Relaxed structures: P63/mmc Ti2GaN(0001) on P4/mmm TlAlF4(001)

10 cells of Ti2GaN(0001) on 6 of TlAlF4(001), with [1-100] along [110]; the film is strained by +2.7% and −1.2% in the plane and −0.4% along its normal. The learned potential PET-MAD placed the film on the substrate, for up to three pairs of terminations. DFT then relaxed up to 6 Å on each side of the interface, with the rest of the substrate held and the rest of the film rigid, and the same atoms of each slab alone.

The interface (18 Al, 72 F, 20 Ga, 20 N, 40 Ti and 18 Tl atoms), relaxed in r2SCAN+rVV10:
188
Lattice="3.623 3.623 0 -10.8689 10.8689 0 0 0 44.8" pbc="T T F"
Tl -3.619 3.625 6.727
Tl -7.242 7.248 6.727
Tl -10.865 10.871 6.727
F 1.804 1.823 7.616
F -1.819 5.446 7.616
F 1.816 5.413 7.617
F -1.807 9.036 7.617
F -5.442 9.069 7.616
F -5.429 12.659 7.617
F 0.002 1.495 9.39
Al -1.81 1.812 9.382
Al 1.813 1.812 9.381
F -1.52 3.623 9.38
F 1.514 3.623 9.415
F -3.621 5.118 9.39
Al -5.433 5.435 9.382
Al -1.81 5.435 9.381
F 0.002 5.756 9.373
F -5.143 7.246 9.38
F -2.109 7.246 9.415
F -7.244 8.741 9.39
Al -9.055 9.058 9.382
Al -5.433 9.058 9.381
F -3.621 9.379 9.373
F -8.766 10.869 9.38
F -5.732 10.869 9.415
F -7.244 13.002 9.373
F -1.814 1.827 11.148
F -1.799 5.423 11.148
F -5.437 5.45 11.148
F -5.422 9.046 11.148
F -9.06 9.073 11.148
F -9.045 12.669 11.148
Tl 0 0 12.518
Tl -3.623 3.623 12.518
Tl 0 3.623 12.518
Tl -7.246 7.246 12.518
Tl -3.623 7.246 12.518
Tl -7.246 10.869 12.518
F -1.812 1.812 13.877
F 1.812 1.811 13.877
F -5.435 5.434 13.877
F -1.812 5.434 13.877
F -9.057 9.057 13.877
F -5.434 9.057 13.877
Al -1.812 1.812 15.649
F 0 1.811 15.649
Al 1.812 1.811 15.649
F -1.812 3.623 15.649
F 1.811 3.623 15.649
Al -5.435 5.434 15.649
F -3.623 5.434 15.649
Al -1.812 5.434 15.649
F 0 5.434 15.649
F -5.434 7.246 15.649
F -1.812 7.246 15.649
Al -9.057 9.057 15.649
F -7.246 9.057 15.649
Al -5.434 9.057 15.649
F -3.623 9.057 15.649
F -9.057 10.869 15.649
F -5.435 10.869 15.649
F -7.246 12.68 15.649
F -1.812 1.812 17.421
F 1.812 1.811 17.421
F -5.435 5.434 17.421
F -1.812 5.434 17.421
F -9.057 9.057 17.421
F -5.434 9.057 17.421
Tl 0 0 18.781
Tl -3.623 3.623 18.781
Tl 0 3.623 18.781
Tl -7.246 7.246 18.781
Tl -3.623 7.246 18.781
Tl -7.246 10.869 18.781
F -8.923 9.143 20.022
F -1.96 5.389 20.101
F -1.563 1.765 20.228
F 1.543 1.876 20.185
F -5.417 5.595 20.232
F -5.518 8.807 20.19
F -7.271 12.362 21.527
F -5.178 10.844 21.587
F 0.016 5.144 21.692
Al -1.792 5.425 21.849
F -1.536 7.243 21.759
F -9.39 10.816 21.831
Al -5.472 12.643 21.769
F -2.033 3.611 21.904
Al -5.474 9.064 21.93
Al -9.054 12.621 21.926
F 2.059 3.577 22.038
Al 1.832 5.403 21.971
F -3.606 5.735 22.033
F -3.643 8.782 21.958
Al -1.818 9.056 21.978
F -7.299 9.332 21.961
F -5.682 7.254 22.206
F 0.017 2.042 22.272
F -5.665 12.456 23.511
F -1.643 5.454 23.614
F -8.671 12.409 23.636
F 1.535 5.447 23.705
F -1.791 8.824 23.717
F -5.498 9.4 23.661
Tl -3.603 7.137 24.546
Tl -0.09 3.77 24.622
Tl -7.071 10.955 24.723
Ti 3.221 3.867 27.107
Ti -1.855 5.324 27.133
Ti 1.056 6.059 27.115
Ti -1.114 8.228 27.113
Ti -6.169 9.646 27.143
Ti -3.297 10.393 27.108
Ti -8.392 11.868 27.145
Ti -5.452 12.587 27.117
Ti 0.321 3.154 27.201
Ti -4.013 7.489 27.196
N -0.634 6.537 28.249
N -7.872 10.167 28.23
N -4.974 10.888 28.247
N -7.152 13.065 28.248
N 0.806 1.461 28.258
N -1.368 3.644 28.269
N 1.544 4.375 28.259
N -3.53 5.803 28.273
N -5.706 7.976 28.261
N -2.796 8.715 28.259
Ti -0.876 1.946 29.413
Ti 2.033 2.679 29.413
Ti -3.047 4.123 29.399
Ti -0.15 4.859 29.42
Ti -5.224 6.295 29.414
Ti -2.311 7.023 29.418
Ti -7.393 8.477 29.394
Ti -4.491 9.205 29.413
Ti -9.563 10.646 29.395
Ti -6.668 11.371 29.404
Ga 0.351 3.174 31.564
Ga 3.25 3.898 31.564
Ga -1.823 5.348 31.564
Ga 1.076 6.072 31.564
Ga -3.996 7.521 31.564
Ga -1.098 8.246 31.564
Ga -6.17 9.695 31.564
Ga -3.272 10.42 31.564
Ga -8.344 11.869 31.564
Ga -5.446 12.594 31.564
Ti -0.865 1.96 33.694
Ti 2.033 2.684 33.694
Ti -3.039 4.134 33.694
Ti -0.14 4.858 33.694
Ti -5.213 6.307 33.694
Ti -2.314 7.032 33.694
Ti -7.387 8.481 33.694
Ti -4.488 9.206 33.694
Ti -9.56 10.655 33.694
Ti -6.662 11.38 33.694
N 0.824 1.475 34.839
N -1.35 3.649 34.839
N 1.549 4.374 34.839
N -3.523 5.823 34.839
N -0.625 6.548 34.839
N -5.697 7.997 34.839
N -2.799 8.721 34.839
N -7.871 10.171 34.839
N -4.973 10.895 34.839
N -7.146 13.069 34.839
Ti 0.34 3.163 35.984
Ti 3.238 3.888 35.984
Ti -1.834 5.337 35.984
Ti 1.065 6.061 35.984
Ti -4.007 7.511 35.984
Ti -1.109 8.235 35.984
Ti -6.181 9.684 35.984
Ti -3.283 10.409 35.984
Ti -8.355 11.858 35.984
Ti -5.457 12.583 35.984
Ga -0.868 1.948 38.133
Ga 2.031 2.673 38.133
Ga -3.041 4.122 38.133
Ga -0.143 4.847 38.133
Ga -5.215 6.296 38.133
Ga -2.317 7.02 38.133
Ga -7.389 8.47 38.133
Ga -4.49 9.194 38.133
Ga -9.563 10.643 38.133
Ga -6.664 11.368 38.133

The strained slab of P63/mmc Ti2GaN(0001) alone (20 Ga, 20 N and 40 Ti atoms), relaxed in r2SCAN+rVV10:
80
Lattice="3.623 3.623 0 -10.8689 10.8689 0 0 0 24" pbc="T T F"
Ti 0.309 3.123 6.502
Ti 3.207 3.847 6.502
Ti -1.865 5.296 6.503
Ti 1.034 6.021 6.502
Ti -4.039 7.471 6.502
Ti -1.141 8.195 6.503
Ti -6.213 9.644 6.503
Ti -3.314 10.369 6.502
Ti -8.386 11.818 6.502
Ti -5.488 12.542 6.502
N 0.794 1.435 7.617
N -1.379 3.608 7.616
N 1.519 4.333 7.616
N -3.554 5.783 7.616
N -0.655 6.507 7.616
N -5.727 7.956 7.617
N -2.829 8.681 7.617
N -7.901 10.13 7.616
N -5.002 10.854 7.616
N -7.176 13.028 7.616
Ti -0.894 1.919 8.76
Ti 2.004 2.644 8.76
Ti -3.068 4.093 8.76
Ti -0.17 4.818 8.76
Ti -5.242 6.267 8.76
Ti -2.344 6.992 8.76
Ti -7.416 8.441 8.76
Ti -4.518 9.165 8.76
Ti -9.59 10.614 8.76
Ti -6.691 11.339 8.76
Ga 0.325 3.139 10.912
Ga 3.224 3.863 10.912
Ga -1.848 5.312 10.912
Ga 1.05 6.037 10.912
Ga -4.022 7.486 10.912
Ga -1.124 8.211 10.912
Ga -6.196 9.66 10.912
Ga -3.297 10.385 10.912
Ga -8.37 11.834 10.912
Ga -5.471 12.558 10.912
Ti -0.891 1.925 13.041
Ti 2.008 2.649 13.041
Ti -3.065 4.099 13.041
Ti -0.166 4.823 13.041
Ti -5.238 6.272 13.041
Ti -2.34 6.997 13.041
Ti -7.412 8.446 13.041
Ti -4.514 9.171 13.041
Ti -9.586 10.62 13.041
Ti -6.688 11.345 13.041
N 0.798 1.44 14.186
N -1.375 3.614 14.186
N 1.523 4.339 14.186
N -3.549 5.788 14.186
N -0.651 6.512 14.186
N -5.723 7.962 14.186
N -2.824 8.686 14.186
N -7.897 10.136 14.186
N -4.998 10.86 14.186
N -7.172 13.034 14.186
Ti 0.314 3.128 15.331
Ti 3.213 3.852 15.331
Ti -1.859 5.302 15.331
Ti 1.039 6.026 15.331
Ti -4.033 7.475 15.331
Ti -1.135 8.2 15.331
Ti -6.207 9.649 15.331
Ti -3.308 10.374 15.331
Ti -8.381 11.823 15.331
Ti -5.482 12.548 15.331
Ga -0.893 1.913 17.48
Ga 2.005 2.638 17.48
Ga -3.067 4.087 17.48
Ga -0.169 4.812 17.48
Ga -5.241 6.261 17.48
Ga -2.342 6.985 17.48
Ga -7.415 8.435 17.48
Ga -4.516 9.159 17.48
Ga -9.588 10.608 17.48
Ga -6.69 11.333 17.48

The interface (18 Al, 72 F, 20 Ga, 20 N, 40 Ti and 18 Tl atoms), relaxed in r2SCAN+rVV10:
188
Lattice="3.623 3.623 0 -10.8689 10.8689 0 0 0 44.8" pbc="T T F"
Tl -3.619 3.625 6.735
Tl -7.242 7.248 6.735
Tl -10.865 10.871 6.735
F 1.804 1.823 7.624
F -1.819 5.446 7.624
F 1.816 5.413 7.625
F -1.807 9.036 7.625
F -5.442 9.069 7.624
F -5.429 12.659 7.625
F 0.002 1.495 9.398
Al -1.81 1.812 9.39
Al 1.813 1.812 9.389
F -1.52 3.623 9.388
F 1.514 3.623 9.424
F -3.621 5.118 9.398
Al -5.433 5.435 9.39
Al -1.81 5.435 9.389
F 0.002 5.756 9.381
F -5.143 7.246 9.388
F -2.109 7.246 9.424
F -7.244 8.741 9.398
Al -9.055 9.058 9.39
Al -5.433 9.058 9.389
F -3.621 9.379 9.381
F -8.766 10.869 9.388
F -5.732 10.869 9.424
F -7.244 13.002 9.381
F -1.814 1.827 11.156
F -1.799 5.423 11.156
F -5.437 5.45 11.156
F -5.422 9.046 11.156
F -9.06 9.073 11.156
F -9.045 12.669 11.156
Tl 0 0 12.526
Tl -3.623 3.623 12.526
Tl 0 3.623 12.526
Tl -7.246 7.246 12.526
Tl -3.623 7.246 12.526
Tl -7.246 10.869 12.526
F -1.812 1.812 13.885
F 1.812 1.811 13.885
F -5.435 5.434 13.885
F -1.812 5.434 13.885
F -9.057 9.057 13.885
F -5.434 9.057 13.885
Al -1.812 1.812 15.657
F 0 1.811 15.657
Al 1.812 1.811 15.657
F -1.812 3.623 15.657
F 1.811 3.623 15.657
Al -5.435 5.434 15.657
F -3.623 5.434 15.657
Al -1.812 5.434 15.657
F 0 5.434 15.657
F -5.434 7.246 15.657
F -1.812 7.246 15.657
Al -9.057 9.057 15.657
F -7.246 9.057 15.657
Al -5.434 9.057 15.657
F -3.623 9.057 15.657
F -9.057 10.869 15.657
F -5.435 10.869 15.657
F -7.246 12.68 15.657
F -1.812 1.812 17.429
F 1.812 1.811 17.429
F -5.435 5.434 17.429
F -1.812 5.434 17.429
F -9.057 9.057 17.429
F -5.434 9.057 17.429
Tl 0 0 18.789
Tl -3.623 3.623 18.789
Tl 0 3.623 18.789
Tl -7.246 7.246 18.789
Tl -3.623 7.246 18.789
Tl -7.246 10.869 18.789
F 1.734 5.436 20.128
F -1.667 5.518 20.121
F -1.901 9.071 20.134
F -5.291 9.146 20.154
F -8.892 12.748 20.154
F -5.524 12.687 20.164
F 0.044 1.55 21.729
F -3.579 5.183 21.718
F -1.455 3.653 21.813
F -5.079 7.269 21.849
F -7.209 8.79 21.759
Al -1.758 1.844 21.885
F 1.553 3.652 21.946
Al -5.388 5.465 21.891
Al -1.773 5.461 21.878
F -2.081 7.272 21.926
Al -9.013 9.084 21.922
Al -5.4 9.077 21.914
F -8.708 10.892 21.878
Al -9.017 12.7 21.914
F 0.047 5.731 22.01
F -3.581 9.352 22.032
F -5.702 10.89 21.966
F -7.206 12.983 22.05
F -1.628 1.886 23.64
F -1.884 5.392 23.631
F -5.242 5.482 23.644
F 1.714 1.798 23.667
F -5.508 9.008 23.671
F -8.886 9.106 23.679
Tl 0.085 3.769 24.402
Tl -3.495 7.345 24.44
Tl -7.13 10.993 24.492
Ga 0.199 1.168 27.214
Ga -2.11 3.349 27.204
Ga -4.215 5.449 27.193
Ga -1.188 6.319 27.194
Ga -6.289 7.763 27.214
Ga -8.625 9.803 27.205
Ga -5.362 10.677 27.211
Ga -7.811 12.992 27.213
Ga 1.112 4.23 27.293
Ga -3.397 8.691 27.266
Ti -0.304 2.903 29.313
Ti -2.472 5.071 29.34
Ti -4.633 7.25 29.321
Ti -6.814 9.439 29.321
Ti -8.989 11.595 29.332
Ti 2.604 3.633 29.446
Ti 0.417 5.79 29.41
Ti -1.758 7.96 29.378
Ti -3.904 10.169 29.448
Ti -6.116 12.31 29.367
N -1.506 1.704 30.547
N 1.379 2.408 30.525
N -3.689 3.864 30.526
N -0.794 4.578 30.524
N -5.837 6.041 30.538
N -2.965 6.757 30.521
N -8.032 8.234 30.529
N -5.133 8.934 30.519
N -10.194 10.383 30.534
N -7.311 11.107 30.522
Ti 0.183 1.212 31.678
Ti -1.996 3.378 31.669
Ti 0.892 4.095 31.679
Ti -4.171 5.551 31.662
Ti -1.278 6.273 31.672
Ti -6.332 7.739 31.676
Ti -3.448 8.445 31.674
Ti -8.517 9.898 31.656
Ti -5.622 10.626 31.672
Ti -7.795 12.791 31.674
Ga -0.325 2.874 33.81
Ga 2.573 3.598 33.81
Ga -2.499 5.047 33.81
Ga 0.399 5.772 33.81
Ga -4.673 7.221 33.81
Ga -1.774 7.946 33.81
Ga -6.846 9.395 33.81
Ga -3.948 10.12 33.81
Ga -9.02 11.569 33.81
Ga -6.122 12.293 33.81
Ti 0.159 1.19 35.943
Ti -2.014 3.364 35.943
Ti 0.884 4.088 35.943
Ti -4.188 5.537 35.943
Ti -1.29 6.262 35.943
Ti -6.362 7.711 35.943
Ti -3.464 8.436 35.943
Ti -8.536 9.885 35.943
Ti -5.637 10.61 35.943
Ti -7.811 12.783 35.943
N -1.528 1.676 37.078
N 1.37 2.4 37.078
N -3.702 3.85 37.078
N -0.803 4.574 37.078
N -5.875 6.023 37.078
N -2.977 6.748 37.078
N -8.049 8.197 37.078
N -5.151 8.922 37.078
N -10.223 10.371 37.078
N -7.325 11.096 37.078
Ti -0.32 2.877 38.203
Ti 2.578 3.602 38.203
Ti -2.494 5.051 38.203
Ti 0.405 5.776 38.203
Ti -4.668 7.225 38.203
Ti -1.769 7.949 38.203
Ti -6.841 9.399 38.203
Ti -3.943 10.123 38.203
Ti -9.015 11.572 38.203
Ti -6.117 12.297 38.203

The strained slab of P63/mmc Ti2GaN(0001) alone (20 Ga, 20 N and 40 Ti atoms), relaxed in r2SCAN+rVV10:
80
Lattice="3.623 3.623 0 -10.8689 10.8689 0 0 0 24" pbc="T T F"
Ga 0.214 1.38 6.494
Ga -1.962 3.552 6.494
Ga 1.057 4.165 6.495
Ga -4.128 5.724 6.495
Ga -1.118 6.339 6.495
Ga -6.303 7.899 6.494
Ga -3.292 8.516 6.495
Ga -8.485 10.074 6.494
Ga -5.463 10.683 6.494
Ga -7.637 12.855 6.494
Ti -0.219 3.016 8.641
Ti 2.692 3.728 8.642
Ti -2.392 5.19 8.643
Ti 0.518 5.903 8.643
Ti -4.566 7.364 8.642
Ti -1.656 8.076 8.643
Ti -6.74 9.537 8.641
Ti -3.829 10.25 8.644
Ti -8.914 11.711 8.642
Ti -6.003 12.423 8.643
N -1.425 1.793 9.811
N 1.469 2.522 9.811
N -3.599 3.968 9.811
N -0.704 4.696 9.811
N -5.772 6.141 9.811
N -2.878 6.87 9.811
N -7.946 8.315 9.811
N -5.052 9.043 9.811
N -10.12 10.489 9.811
N -7.226 11.217 9.811
Ti 0.257 1.307 10.949
Ti -1.917 3.481 10.949
Ti 0.982 4.204 10.949
Ti -4.09 5.654 10.949
Ti -1.191 6.378 10.95
Ti -6.264 7.829 10.949
Ti -3.365 8.552 10.949
Ti -8.438 10.002 10.949
Ti -5.539 10.726 10.949
Ti -7.713 12.9 10.949
Ga -0.243 2.978 13.089
Ga 2.655 3.703 13.089
Ga -2.417 5.152 13.089
Ga 0.482 5.877 13.089
Ga -4.59 7.326 13.089
Ga -1.692 8.05 13.089
Ga -6.764 9.5 13.089
Ga -3.866 10.224 13.089
Ga -8.938 11.674 13.089
Ga -6.04 12.398 13.089
Ti 0.242 1.295 15.222
Ti -1.932 3.469 15.222
Ti 0.966 4.193 15.222
Ti -4.106 5.642 15.222
Ti -1.208 6.367 15.222
Ti -6.28 7.816 15.222
Ti -3.381 8.541 15.222
Ti -8.453 9.99 15.222
Ti -5.555 10.714 15.222
Ti -7.729 12.888 15.222
N -1.446 1.781 16.357
N 1.453 2.505 16.357
N -3.619 3.954 16.357
N -0.721 4.679 16.357
N -5.793 6.128 16.357
N -2.895 6.853 16.357
N -7.967 8.302 16.357
N -5.069 9.027 16.357
N -10.141 10.476 16.357
N -7.242 11.2 16.357
Ti -0.238 2.982 17.483
Ti 2.661 3.707 17.483
Ti -2.411 5.156 17.483
Ti 0.487 5.88 17.483
Ti -4.585 7.329 17.483
Ti -1.687 8.054 17.483
Ti -6.759 9.503 17.483
Ti -3.861 10.228 17.483
Ti -8.933 11.677 17.483
Ti -6.034 12.402 17.483
